Relaxed point defects in Zn3Si2P2Se4 (I-42d)

Each is one defect in a periodic cell, named by the atoms that it adds and removes. Nearby atoms may have rearranged, and its site needn't be the most stable one. Unless it was free, the lattice is the bulk crystal's, which may come from another functional.

One P vacancy (P15Se32Si16Zn24, charge -2, atomic moments summing to 0.5 μB), relaxed in r2SCAN:
87
Lattice="0 10.8175 0 10.8175 5.4088 0 2.7044 -2.7044 -16.1724" pbc="T T T"
Zn 2.697 2.713 -16.113
Zn 8.116 8.144 -16.065
Zn 2.77 8.164 -16.07
Se 6.719 1.242 -14.929
Se 4.085 4.324 -14.875
Se 9.462 4.324 -14.893
Se 12.119 6.574 -14.834
Se 12.161 11.975 -14.847
Se 4.137 -1.155 -14.743
Se 9.374 9.731 -14.712
Se 6.705 6.778 -14.572
Zn 5.393 2.734 -13.503
Zn 10.812 2.756 -13.479
Si 2.719 0.009 -13.42
Si 8.128 5.421 -13.376
Si 2.745 5.46 -13.382
Zn 10.745 8.123 -13.401
Si 7.839 10.865 -13.24
Zn 5.972 8.374 -12.654
P 4.014 1.359 -12.174
P 9.402 12.223 -12.204
P 12.242 4.049 -12.136
P 6.809 4.058 -12.138
P 9.437 6.673 -12.067
P 4.07 6.802 -12.122
P 12.245 9.48 -12.142
Zn 5.731 10.609 -11.442
Si 7.875 7.977 -11.012
Si 2.715 2.681 -10.884
Si 8.122 2.689 -10.899
Si 2.736 8.098 -10.869
Zn 10.745 10.814 -10.878
Zn 10.836 5.336 -10.781
Zn 5.395 5.392 -10.776
Se 6.698 1.378 -9.656
Se 9.353 9.199 -9.583
Se 4.144 9.282 -9.528
Se 4.078 3.803 -9.404
Se 9.473 3.77 -9.383
Se 12.152 6.962 -9.419
Se 12.14 12.361 -9.442
Se 6.739 6.843 -9.311
Zn 2.759 -0.045 -8.188
Zn 8.095 10.771 -8.207
Zn 8.131 5.341 -8.073
Zn 2.695 5.399 -8.143
Se 4.263 1.357 -6.779
Se 4.251 6.763 -6.759
Se 9.676 6.766 -6.765
Se 1.163 9.446 -6.774
Se 6.549 9.442 -6.768
Se 11.944 9.442 -6.771
Se 9.637 12.156 -6.795
Se 6.547 3.995 -6.727
Zn 2.704 2.698 -5.388
Zn 2.698 8.105 -5.369
Zn 8.11 8.109 -5.381
Zn 8.122 13.493 -5.357
Si 5.401 5.397 -5.317
Si 10.833 5.405 -5.327
Si 5.407 10.816 -5.33
Si 10.791 10.811 -5.332
P 1.362 1.294 -4.051
P 9.478 4.104 -4.055
P 1.325 6.705 -4.055
P 6.766 6.697 -4.053
P 4.059 9.518 -4.056
P 4.041 4.11 -4.045
P 9.451 9.514 -4.041
P 6.753 12.107 -4.037
Si 2.687 5.42 -2.776
Si 8.131 5.408 -2.774
Si 2.719 10.823 -2.769
Si 8.098 10.814 -2.755
Zn 5.397 2.705 -2.719
Zn 5.411 8.113 -2.737
Zn 10.816 8.107 -2.727
Zn 10.814 13.527 -2.704
Se 3.836 6.807 -1.353
Se 1.541 4.05 -1.337
Se 6.972 4.044 -1.34
Se 9.276 6.771 -1.326
Se 1.564 9.465 -1.331
Se 6.935 9.457 -1.313
Se 3.852 12.189 -1.318
Se 9.242 12.188 -1.315
Zn 5.412 5.441 -0.004

One Si vacancy (P16Se32Si15Zn24, charge -4), loosely relaxed in r2SCAN:
87
Lattice="0 10.8175 0 10.8175 5.4088 0 2.7044 -2.7044 -16.1724" pbc="T T T"
Zn 2.711 2.714 -16.137
Zn 8.113 2.721 -16.103
Zn 2.698 8.112 -16.066
Zn 8.103 8.103 -16.101
Se 4.05 -1.104 -14.851
Se 4.104 4.234 -14.898
Se 12.129 6.592 -14.912
Se 6.745 1.135 -14.839
Se 9.495 4.265 -14.833
Se 6.727 6.557 -14.829
Se 9.477 9.684 -14.838
Se 12.172 11.917 -14.85
Si 2.582 -0.035 -13.36
Zn 5.378 2.705 -13.438
Zn 10.963 2.769 -13.363
Si 2.823 5.45 -13.353
Si 8.113 5.412 -13.397
Zn 5.255 8.051 -13.356
Zn 10.848 8.115 -13.444
Si 8.112 10.82 -13.357
P 3.97 1.342 -12.156
P 12.253 9.478 -12.155
P 6.829 4.045 -12.136
P 9.399 6.778 -12.135
P 6.762 9.48 -12.137
P 9.462 12.158 -12.136
P 12.378 4.007 -12.039
P 3.843 6.814 -12.029
Si 2.702 2.705 -10.88
Si 8.162 2.702 -10.882
Zn 5.298 5.421 -10.942
Zn 10.933 5.405 -10.944
Si 8.06 8.117 -10.882
Zn 5.282 10.759 -10.731
Zn 10.938 10.878 -10.73
Se 6.771 1.581 -9.455
Se 9.537 3.871 -9.463
Se 6.697 6.946 -9.453
Se 9.459 9.232 -9.458
Se 4.099 3.801 -9.429
Se 12.13 7.018 -9.419
Se 4.133 9.282 -9.333
Se 12.094 12.349 -9.328
Zn 2.802 0.001 -8.258
Zn 2.609 5.403 -8.254
Zn 8.113 5.401 -8.207
Zn 8.11 10.809 -8.17
Se 6.578 4.045 -6.761
Se 4.256 6.739 -6.793
Se 9.651 6.768 -6.769
Se 1.16 9.483 -6.785
Se 4.257 1.411 -6.713
Se 1.15 4.001 -6.706
Se 6.57 9.454 -6.737
Se 9.651 12.175 -6.745
Zn 2.712 8.112 -5.438
Zn 8.121 8.126 -5.367
Zn 8.11 13.502 -5.363
Zn 2.701 2.702 -5.325
Si 5.407 5.418 -5.343
Si 10.82 5.399 -5.343
Si 5.397 10.83 -5.329
Si 10.824 10.81 -5.326
P 9.462 4.113 -4.051
P 1.361 6.719 -4.067
P 6.767 6.701 -4.052
P 4.051 9.51 -4.064
P 1.34 1.282 -4.033
P 4.071 4.122 -4.038
P 9.472 9.526 -4.035
P 6.748 12.111 -4.035
Si 2.712 5.423 -2.788
Si 8.116 5.411 -2.772
Si 2.696 10.798 -2.777
Si 8.112 10.823 -2.774
Zn 5.402 2.706 -2.715
Zn 5.405 8.108 -2.74
Zn 10.818 8.109 -2.722
Zn 10.818 13.52 -2.737
Se 1.569 4.048 -1.354
Se 6.96 4.051 -1.326
Se 3.858 6.781 -1.335
Se 9.264 6.771 -1.329
Se 1.544 9.448 -1.332
Se 6.951 9.457 -1.342
Se 3.847 12.168 -1.334
Se 9.256 12.196 -1.343

One Si vacancy (P16Se32Si15Zn24, charge -3, atomic moments summing to 0.6 μB), relaxed in r2SCAN:
87
Lattice="0 10.8175 0 10.8175 5.4088 0 2.7044 -2.7044 -16.1724" pbc="T T T"
Zn 2.708 2.71 -16.153
Zn 8.125 2.724 -16.111
Zn 2.697 8.113 -16.077
Zn 8.094 8.102 -16.105
Se 4.065 -1.11 -14.855
Se 4.098 4.24 -14.896
Se 12.133 6.582 -14.908
Se 12.155 11.923 -14.852
Se 6.749 1.141 -14.841
Se 9.503 4.261 -14.805
Se 6.718 6.563 -14.8
Se 9.476 9.676 -14.835
Si 2.619 -0.013 -13.381
Zn 5.389 2.71 -13.448
Si 2.785 5.424 -13.376
Si 8.113 5.412 -13.383
Zn 10.839 8.102 -13.449
Si 8.112 10.821 -13.366
Zn 10.971 2.75 -13.345
Zn 5.247 8.074 -13.339
P 3.985 1.356 -12.155
P 12.236 9.463 -12.154
P 6.819 4.049 -12.128
P 12.406 4.028 -12.051
P 9.412 6.765 -12.123
P 6.774 9.48 -12.126
P 9.451 12.159 -12.124
P 3.822 6.785 -12.042
Si 2.703 2.707 -10.875
Si 8.15 2.703 -10.872
Zn 5.296 5.422 -10.922
Zn 10.944 5.395 -10.922
Si 8.073 8.113 -10.875
Zn 5.298 -0.039 -10.746
Zn 10.926 10.86 -10.744
Se 9.54 3.858 -9.453
Se 6.763 1.576 -9.438
Se 4.092 3.811 -9.419
Se 6.692 6.958 -9.446
Se 12.142 7.007 -9.413
Se 9.466 9.238 -9.445
Se 4.017 9.293 -9.426
Se 12.228 12.343 -9.434
Zn 2.804 0.025 -8.189
Zn 2.615 5.381 -8.188
Zn 8.112 5.403 -8.192
Zn 8.11 10.809 -8.151
Se 6.572 4.048 -6.768
Se 4.25 6.747 -6.788
Se 9.653 6.768 -6.773
Se 6.549 9.45 -6.76
Se 1.165 9.48 -6.783
Se 9.674 12.181 -6.768
Se 4.272 1.417 -6.715
Se 1.135 3.999 -6.712
Zn 2.709 8.112 -5.421
Zn 8.115 8.124 -5.379
Zn 8.114 13.511 -5.38
Zn 2.699 2.704 -5.329
Si 5.405 5.418 -5.341
Si 10.818 5.399 -5.342
Si 5.403 10.826 -5.326
Si 10.818 10.815 -5.322
P 9.463 4.109 -4.055
P 1.36 6.715 -4.062
P 6.764 6.705 -4.057
P 4.051 9.514 -4.062
P 1.338 1.284 -4.038
P 4.068 4.12 -4.042
P 9.462 9.525 -4.042
P 6.757 12.115 -4.046
Si 2.715 5.422 -2.782
Si 8.115 5.412 -2.778
Si 2.694 10.801 -2.776
Si 8.106 10.822 -2.773
Zn 5.408 2.705 -2.721
Zn 5.404 8.11 -2.738
Zn 10.81 8.108 -2.725
Zn 10.817 13.521 -2.733
Se 1.565 4.044 -1.355
Se 6.963 4.05 -1.331
Se 3.859 6.784 -1.328
Se 9.259 6.77 -1.33
Se 1.545 9.448 -1.328
Se 6.949 9.455 -1.337
Se 3.85 12.172 -1.338
Se 9.252 12.195 -1.342

One interstitial Se atom (P16Se33Si16Zn24, charge -2), loosely relaxed in r2SCAN:
89
Lattice="0 10.8175 0 10.8175 5.4088 0 2.7044 -2.7044 -16.1724" pbc="T T T"
Zn 8.1 2.749 -16.154
Zn 2.726 2.9 -16.13
Zn 7.969 8.211 -16.074
Se 4.056 -1.102 -14.81
Se 6.734 1.193 -14.781
Se 9.476 4.305 -14.794
Se 12.172 6.632 -14.839
Se 9.457 9.731 -14.802
Se 4.142 4.343 -14.699
Se 6.684 6.593 -14.735
Se 12.162 12.1 -14.71
Si 2.688 0.065 -13.387
Zn 5.426 2.754 -13.36
Si 8.115 5.462 -13.355
Zn 5.38 8.187 -13.384
Zn 10.827 8.167 -13.442
Zn 10.804 2.794 -13.35
Si 2.718 5.482 -13.329
Si 8.11 10.864 -13.348
P 4.003 1.379 -12.096
P 6.851 4.102 -12.075
P 12.22 4.15 -12.078
P 4 6.834 -12.062
P 9.417 6.821 -12.102
P 6.808 9.52 -12.07
P 12.222 9.517 -12.099
P 9.411 12.206 -12.075
Si 2.707 2.744 -10.848
Si 8.133 2.743 -10.807
Zn 5.451 5.485 -10.793
Zn 10.795 5.47 -10.758
Si 2.688 8.184 -10.828
Si 8.112 8.154 -10.814
Zn 10.818 10.845 -10.758
Zn 5.402 0.049 -10.747
Se 4.148 3.87 -9.463
Se 6.757 1.603 -9.372
Se 9.513 3.865 -9.379
Se 6.78 6.992 -9.356
Se 12.132 7.033 -9.403
Se 4.06 9.298 -9.378
Se 9.488 9.283 -9.369
Se 12.169 12.417 -9.395
Zn 2.87 5.507 -8.157
Zn 2.608 -0.003 -8.065
Zn 8.168 5.409 -7.972
Zn 8.124 10.85 -8.037
Se 1.339 4.122 -6.968
Se 4.133 1.442 -6.851
Se 9.762 6.718 -6.762
Se 6.442 9.569 -6.812
Se 6.578 4.019 -6.689
Se 4.357 6.831 -6.738
Se 1.181 9.349 -6.735
Se 9.663 12.161 -6.69
Zn 2.647 2.744 -5.4
Si 10.957 10.718 -5.426
Si 5.26 10.934 -5.377
Si 5.41 5.406 -5.28
Si 10.831 5.353 -5.336
Zn 2.74 8.077 -5.316
Zn 8.108 13.433 -5.225
Zn 7.63 8.677 -4.892
P 9.901 9.049 -4.523
P 1.437 1.204 -4.077
P 3.985 4.146 -4.044
P 9.493 4.081 -3.996
P 1.333 6.717 -4.032
P 6.726 6.696 -3.998
P 4.087 9.513 -4.033
P 6.501 12.201 -4.028
Si 7.313 10.302 -3.157
Si 2.646 5.418 -2.76
Si 8.127 5.421 -2.78
Se 9.492 10.723 -2.809
Si 2.761 10.803 -2.768
Zn 5.288 2.807 -2.664
Zn 10.956 7.983 -2.739
Zn 5.331 8.043 -2.619
Zn 10.818 13.531 -2.587
Se 1.526 4.066 -1.294
Se 6.935 4.084 -1.316
Se 3.749 6.76 -1.257
Se 9.25 6.838 -1.348
Se 1.616 9.494 -1.29
Se 3.772 12.259 -1.287
Se 6.686 9.441 -1.116
Se 9.378 12.615 -0.888
Zn 10.814 5.448 -0.026

One interstitial Se atom (P16Se33Si16Zn24, charge -1, atomic moments summing to 0.6 μB), relaxed in r2SCAN:
89
Lattice="0 10.8175 0 10.8175 5.4088 0 2.7044 -2.7044 -16.1724" pbc="T T T"
Zn 8.107 2.743 -16.147
Zn 7.944 8.232 -16.051
Zn 2.8 2.841 -16.046
Se 4.072 -1.097 -14.811
Se 6.744 1.182 -14.79
Se 9.477 4.305 -14.803
Se 12.175 6.619 -14.841
Se 9.46 9.721 -14.794
Se 12.185 12.038 -14.783
Se 4.186 4.328 -14.687
Se 6.683 6.591 -14.735
Si 2.694 0.05 -13.384
Zn 10.797 2.753 -13.397
Si 8.115 5.461 -13.353
Zn 5.384 8.183 -13.38
Zn 10.829 8.157 -13.437
Zn 5.46 2.721 -13.341
Si 2.736 5.464 -13.337
Si 8.112 10.863 -13.342
P 4.003 1.369 -12.093
P 6.863 4.096 -12.068
P 12.214 4.113 -12.107
P 4.003 6.824 -12.064
P 9.42 6.816 -12.103
P 6.814 9.513 -12.069
P 12.228 9.514 -12.107
P 9.421 12.201 -12.076
Si 2.708 2.74 -10.851
Si 8.145 2.745 -10.796
Zn 5.457 5.475 -10.788
Zn 10.805 5.455 -10.779
Si 8.116 8.149 -10.811
Si 2.686 8.17 -10.832
Zn 10.824 10.84 -10.759
Zn 5.406 0.041 -10.748
Se 4.144 3.863 -9.458
Se 6.759 1.603 -9.373
Se 9.52 3.881 -9.369
Se 6.772 6.999 -9.354
Se 12.124 7.03 -9.416
Se 4.058 9.29 -9.385
Se 9.489 9.285 -9.366
Se 12.163 12.414 -9.392
Zn 2.863 5.501 -8.169
Zn 2.606 -0.002 -8.092
Zn 8.169 5.443 -7.973
Zn 8.115 10.848 -8.043
Se 1.317 4.125 -6.95
Se 4.126 1.448 -6.868
Se 6.438 9.562 -6.798
Se 6.581 4.038 -6.695
Se 4.34 6.831 -6.744
Se 9.766 6.754 -6.717
Se 1.17 9.362 -6.744
Se 9.648 12.189 -6.697
Zn 2.655 2.747 -5.404
Si 10.959 10.775 -5.443
Si 5.239 10.938 -5.396
Si 5.405 5.417 -5.288
Si 10.838 5.356 -5.327
Zn 2.728 8.086 -5.337
Zn 8.092 13.45 -5.229
Zn 7.621 8.687 -4.882
P 9.87 9.107 -4.525
P 1.431 1.219 -4.075
P 3.992 4.148 -4.048
P 9.485 4.084 -3.994
P 1.341 6.719 -4.034
P 6.72 6.706 -3.996
P 4.064 9.525 -4.047
P 6.489 12.194 -4.039
Si 7.276 10.315 -3.119
Si 2.652 5.413 -2.758
Si 8.125 5.431 -2.777
Si 2.759 10.821 -2.764
Zn 5.296 2.812 -2.661
Zn 10.927 7.993 -2.747
Se 9.434 10.724 -2.664
Zn 5.295 8.037 -2.639
Zn 10.873 13.58 -2.619
Se 1.526 4.049 -1.307
Se 6.952 4.079 -1.316
Se 3.746 6.754 -1.255
Se 9.241 6.85 -1.342
Se 1.624 9.512 -1.278
Se 3.77 12.276 -1.29
Se 6.624 9.435 -1.114
Se 9.444 12.552 -0.925
Zn 0.008 0.071 -0.022

One interstitial P atom (P17Se32Si16Zn24, charge +1), loosely relaxed in r2SCAN:
89
Lattice="0 10.8175 0 10.8175 5.4088 0 2.7044 -2.7044 -16.1724" pbc="T T T"
Se 12.407 6.249 -14.984
Se 4.248 -1.251 -14.846
Se 6.651 1.258 -14.834
Se 3.954 4.218 -14.843
Se 9.426 4.299 -14.809
Se 6.458 6.303 -14.846
Se 12.181 12.06 -14.829
Se 9.676 10.176 -14.391
P 9.389 7.984 -14.322
Zn 11.564 7.912 -13.589
Si 2.885 -0.124 -13.4
Zn 5.317 2.747 -13.422
Zn 10.785 2.746 -13.426
Si 7.923 5.311 -13.408
Si 2.685 5.448 -13.389
Zn 5.436 8.027 -13.418
Si 7.945 11.08 -13.247
P 9.196 6.914 -12.328
P 12.253 4.075 -12.156
P 4.012 1.345 -12.088
P 3.963 6.777 -12.082
P 6.732 9.533 -12.126
P 12.242 9.486 -12.083
P 6.701 4.053 -12.042
P 9.337 12.326 -12.014
Zn 10.853 5.575 -11.002
Si 2.73 2.723 -10.819
Si 8.075 2.826 -10.75
Si 2.658 8.13 -10.816
Si 8.011 8.219 -10.84
Zn 10.728 10.839 -10.817
Zn 5.383 0.03 -10.717
Zn 5.336 5.446 -10.738
Se 9.492 4.093 -9.492
Se 6.702 7.02 -9.401
Se 12.101 7.012 -9.444
Se 4.022 9.272 -9.364
Se 9.454 9.262 -9.419
Se 12.096 12.374 -9.407
Se 6.744 1.606 -9.335
Se 4.076 3.845 -9.349
Zn 2.63 0.021 -8.064
Zn 2.671 5.421 -8.059
Zn 8.095 5.485 -8.025
Zn 8.094 10.822 -8.049
Se 4.239 1.372 -6.77
Se 6.554 4.029 -6.783
Se 4.254 6.775 -6.752
Se 6.532 9.435 -6.754
Se 11.941 9.438 -6.755
Se 9.662 12.198 -6.77
Se 11.921 14.843 -6.751
Se 9.689 6.807 -6.725
Zn 2.681 2.686 -5.364
Zn 2.669 8.101 -5.367
Zn 8.093 13.508 -5.369
Si 5.399 5.378 -5.329
Si 10.801 5.395 -5.291
Zn 8.095 8.109 -5.35
Si 5.378 10.813 -5.325
Si 10.793 10.815 -5.326
P 4.054 4.076 -4.055
P 6.755 6.662 -4.064
P 4.032 9.51 -4.062
P 6.729 12.108 -4.05
P 1.348 1.28 -4.026
P 9.445 4.081 -4.038
P 1.326 6.686 -4.046
P 9.452 9.518 -4.046
Si 2.706 5.389 -2.811
Si 8.095 5.373 -2.769
Zn 5.379 8.063 -2.797
Si 2.704 10.796 -2.76
Si 8.082 10.803 -2.794
Zn 5.39 2.678 -2.703
Zn 10.8 8.1 -2.735
Zn 10.776 13.479 -2.716
Se 1.607 3.987 -1.368
Se 3.824 6.775 -1.365
Se 6.995 9.326 -1.412
Se 6.942 4.018 -1.305
Se 9.257 6.743 -1.336
Se 1.548 9.406 -1.347
Se 3.91 12.09 -1.261
Se 9.201 12.153 -1.292
Zn 0.021 5.352 -0.113
Zn 5.228 10.375 -0.089
Zn 5.391 5.44 -0.028
Zn 0.063 10.836 -0.028

One interstitial P atom (P17Se32Si16Zn24, charge +3), loosely relaxed in r2SCAN:
89
Lattice="0 10.8175 0 10.8175 5.4088 0 2.7044 -2.7044 -16.1724" pbc="T T T"
Zn 13.34 8.27 -16.079
P 4.659 0.97 -15.295
Se 6.749 6.514 -14.866
Se 4.04 -1.206 -14.757
Se 6.872 1.272 -14.793
Se 4.05 4.327 -14.844
Se 9.487 4.258 -14.824
Se 12.116 6.529 -14.838
Se 9.479 9.651 -14.846
Se 12.136 11.995 -14.837
Zn 10.786 2.694 -13.441
Si 2.675 5.446 -13.374
Si 8.111 5.404 -13.382
Zn 5.545 7.977 -13.36
Zn 10.801 8.105 -13.406
Si 2.603 0.048 -13.28
Zn 5.302 2.853 -13.315
Si 8.164 10.664 -13.302
P 3.982 1.353 -12.068
P 12.175 4.037 -12.089
P 6.813 4.092 -12.077
P 9.405 6.745 -12.106
P 3.985 6.776 -12.107
P 6.799 9.429 -12.056
P 12.208 9.478 -12.125
P 9.37 12.159 -12.136
Si 2.672 2.737 -10.808
Si 8.085 2.692 -10.822
Zn 10.784 5.402 -10.752
Si 2.69 8.119 -10.819
Si 8.128 8.081 -10.791
Zn 10.803 10.811 -10.785
Zn 5.401 5.443 -10.746
Zn 5.395 10.812 -10.743
Se 6.717 1.56 -9.385
Se 9.479 3.812 -9.392
Se 4.073 3.856 -9.395
Se 6.739 6.976 -9.356
Se 12.128 6.973 -9.392
Se 4.068 9.245 -9.389
Se 9.495 9.256 -9.388
Se 12.127 12.377 -9.406
Zn 2.688 -0.002 -8.064
Zn 2.686 5.409 -8.067
Zn 8.117 5.389 -8.06
Zn 8.105 10.811 -8.059
Se 4.266 1.373 -6.778
Se 1.134 4.009 -6.769
Se 6.546 4.012 -6.771
Se 4.253 6.784 -6.763
Se 9.682 6.775 -6.767
Se 1.134 9.409 -6.77
Se 6.541 9.43 -6.763
Se 9.684 12.184 -6.763
Zn 2.7 2.694 -5.397
Si 5.411 5.402 -5.353
Zn 2.701 8.107 -5.365
Zn 8.106 8.1 -5.386
Zn 8.107 13.501 -5.379
Si 10.813 5.384 -5.345
Si 5.398 10.814 -5.336
Si 10.814 10.792 -5.34
P 1.36 1.271 -4.075
P 4.076 4.081 -4.07
P 9.468 4.092 -4.065
P 6.749 6.692 -4.066
P 4.056 9.519 -4.052
P 9.456 9.518 -4.05
P 6.748 12.102 -4.058
P 1.339 6.671 -4.036
Si 2.799 5.441 -2.851
Si 8.093 5.377 -2.826
Zn 10.689 7.95 -2.843
Zn 5.437 8.141 -2.759
Si 2.707 10.816 -2.791
Si 8.091 10.812 -2.788
Zn 5.402 2.673 -2.734
Zn 10.811 13.512 -2.742
Se 1.39 4.099 -1.416
Se 6.972 4.009 -1.347
Se 3.8 6.826 -1.336
Se 9.184 6.771 -1.333
Se 1.59 9.414 -1.339
Se 6.979 9.437 -1.321
Se 3.818 12.202 -1.315
Se 9.186 12.245 -1.349
Zn 5.563 5.613 -0.268
Zn 10.702 16.082 -0.23
Zn 5.401 10.8 -0.028

One interstitial P atom (P17Se32Si16Zn24, charge -1), relaxed in r2SCAN:
89
Lattice="0 10.8175 0 10.8175 5.4088 0 2.7044 -2.7044 -16.1724" pbc="T T T"
Zn 2.827 8.149 -16.154
Zn 2.722 2.699 -16.137
Zn 8.164 2.674 -16.129
Se 8.97 9.738 -16.071
Se 4.146 -1.071 -14.798
Se 4.092 4.246 -14.792
Se 9.504 4.278 -14.796
Se 12.157 6.576 -14.778
Se 12.25 12.065 -14.829
Se 6.829 1.163 -14.721
Se 6.692 6.481 -14.746
P 9.961 10.022 -14.149
Si 2.735 0.032 -13.354
Zn 5.48 2.708 -13.381
Zn 10.831 2.716 -13.386
Si 2.725 5.422 -13.367
Zn 5.443 8.165 -13.398
Si 8.135 5.395 -13.332
Zn 10.844 8.076 -13.308
Si 8.212 10.9 -13.19
P 4.04 1.374 -12.077
P 12.25 4.084 -12.087
P 4.021 6.791 -12.099
P 6.836 9.497 -12.057
P 6.828 4.094 -12.035
P 9.421 6.732 -12.046
P 12.294 9.475 -12.034
P 9.425 12.307 -11.947
Si 2.78 2.741 -10.79
Zn 5.407 5.455 -10.755
Si 2.723 8.136 -10.823
Si 8.12 8.125 -10.815
Zn 5.428 10.832 -10.752
Zn 10.844 10.845 -10.765
Si 8.13 2.8 -10.715
Zn 10.854 5.415 -10.727
Se 6.724 7.022 -9.365
Se 12.193 7.011 -9.367
Se 4.089 9.272 -9.368
Se 9.509 9.267 -9.384
Se 12.178 12.407 -9.367
Se 6.748 1.588 -9.339
Se 4.148 3.866 -9.331
Se 9.504 3.918 -9.277
Zn 2.719 0.019 -8.057
Zn 2.728 5.42 -8.069
Zn 8.144 10.843 -8.068
Zn 8.075 5.461 -8.046
Se 1.153 4.052 -6.759
Se 4.301 6.773 -6.763
Se 9.661 6.822 -6.789
Se 1.139 9.458 -6.778
Se 6.563 9.479 -6.763
Se 4.283 1.39 -6.741
Se 6.56 4.017 -6.748
Se 9.686 12.215 -6.727
Zn 2.713 2.72 -5.362
Si 10.781 5.425 -5.363
Zn 2.704 8.097 -5.414
Zn 8.124 8.154 -5.382
Si 5.424 5.389 -5.313
Si 5.413 10.824 -5.302
Si 10.834 10.828 -5.307
Zn 8.098 13.519 -5.321
P 1.31 1.298 -4.118
P 9.465 4.14 -4.062
P 1.377 6.709 -4.055
P 6.776 6.725 -4.107
P 4.034 9.5 -4.102
P 4.069 4.107 -4.023
P 9.489 9.526 -4.047
P 6.751 12.104 -3.995
Si 2.609 10.769 -2.888
Si 2.724 5.419 -2.761
Si 8.161 5.502 -2.802
Zn 5.372 8.066 -2.809
Si 8.119 10.788 -2.755
Zn 10.806 13.509 -2.76
Zn 5.38 2.676 -2.661
Zn 10.858 8.129 -2.733
Se 7.022 4.12 -1.406
Se 7.023 9.255 -1.436
Se 1.548 9.403 -1.382
Se 3.706 12.075 -1.436
Se 1.593 4.039 -1.319
Se 3.888 6.767 -1.316
Se 9.353 6.801 -1.321
Se 9.311 12.165 -1.342
Zn 5.218 10.411 -0.237

One interstitial P atom (P17Se32Si16Zn24, charge -3), loosely relaxed in r2SCAN:
89
Lattice="0 10.8175 0 10.8175 5.4088 0 2.7044 -2.7044 -16.1724" pbc="T T T"
Zn 2.767 8.014 -16.156
Zn 8.094 2.744 -16.12
Zn 8.124 8.133 -16.14
Zn 13.271 8.366 -16.072
P 11.57 7.161 -15.193
Se 4.587 9.13 -15.185
Se 13.118 5.551 -15.035
Se 6.632 1.226 -14.808
Se 9.58 4.226 -14.803
Se 4.062 4.349 -14.801
Se 6.852 6.473 -14.823
Se 9.385 9.755 -14.783
Se 12.123 11.956 -14.812
Zn 10.861 2.697 -13.362
Zn 5.318 2.756 -13.364
Si 8.207 5.395 -13.375
Zn 5.468 7.963 -13.36
Si 8.003 10.868 -13.375
Si 2.68 5.444 -13.339
Zn 10.845 8.173 -13.338
Si 3.307 -0.548 -13.049
P 6.824 4.1 -12.11
P 9.431 6.786 -12.067
P 6.768 9.47 -12.083
P 9.343 12.2 -12.101
P 3.924 1.467 -12.028
P 12.211 4.047 -12.018
P 3.97 6.754 -12.036
P 12.179 9.572 -12.03
Si 8.108 8.145 -10.854
Zn 5.295 0.027 -10.825
Si 8.073 2.737 -10.826
Si 2.701 2.819 -10.804
Zn 5.395 5.404 -10.757
Zn 10.835 5.433 -10.765
Si 2.655 8.127 -10.793
Zn 10.764 10.915 -10.75
Se 6.71 1.592 -9.388
Se 9.452 3.867 -9.377
Se 6.712 7.024 -9.4
Se 12.127 7.045 -9.375
Se 4.047 9.265 -9.354
Se 9.472 9.285 -9.391
Se 4.065 3.915 -9.299
Se 12.106 12.407 -9.304
Zn 2.662 0.037 -8.134
Zn 2.668 5.448 -8.058
Zn 8.069 5.443 -8.119
Zn 8.092 10.859 -8.124
Se 4.208 1.417 -6.799
Se 6.495 4.083 -6.803
Se 4.249 6.831 -6.786
Se 9.619 6.852 -6.814
Se 11.925 9.442 -6.787
Se 6.525 9.483 -6.802
Se 9.663 12.198 -6.781
Se 11.895 14.924 -6.784
Zn 8.075 2.745 -5.455
Zn 2.666 2.74 -5.375
Si 10.762 5.501 -5.356
Zn 2.652 8.148 -5.441
Zn 8.068 8.152 -5.39
Si 5.359 10.856 -5.385
Si 5.363 5.449 -5.338
Si 10.791 10.807 -5.342
P 9.397 4.181 -4.16
P 6.732 12.148 -4.159
P 1.299 1.36 -4.052
P 4.016 4.153 -4.075
P 1.344 6.705 -4.134
P 6.714 6.737 -4.088
P 9.438 9.528 -4.067
P 3.993 9.56 -4.147
Si 8.071 10.879 -2.876
Zn 10.776 13.564 -2.942
Zn 5.41 2.732 -2.824
Si 2.659 5.439 -2.779
Si 8.065 5.436 -2.823
Zn 5.328 8.161 -2.825
Si 2.67 10.837 -2.845
Zn 10.782 8.163 -2.666
Se 9.171 12.368 -1.565
Se 1.534 9.366 -1.528
Se 6.885 9.486 -1.493
Se 3.901 12.198 -1.463
Se 6.898 4.081 -1.376
Se 9.254 6.715 -1.355
Se 3.847 6.808 -1.36
Se 1.453 4.184 -1.306
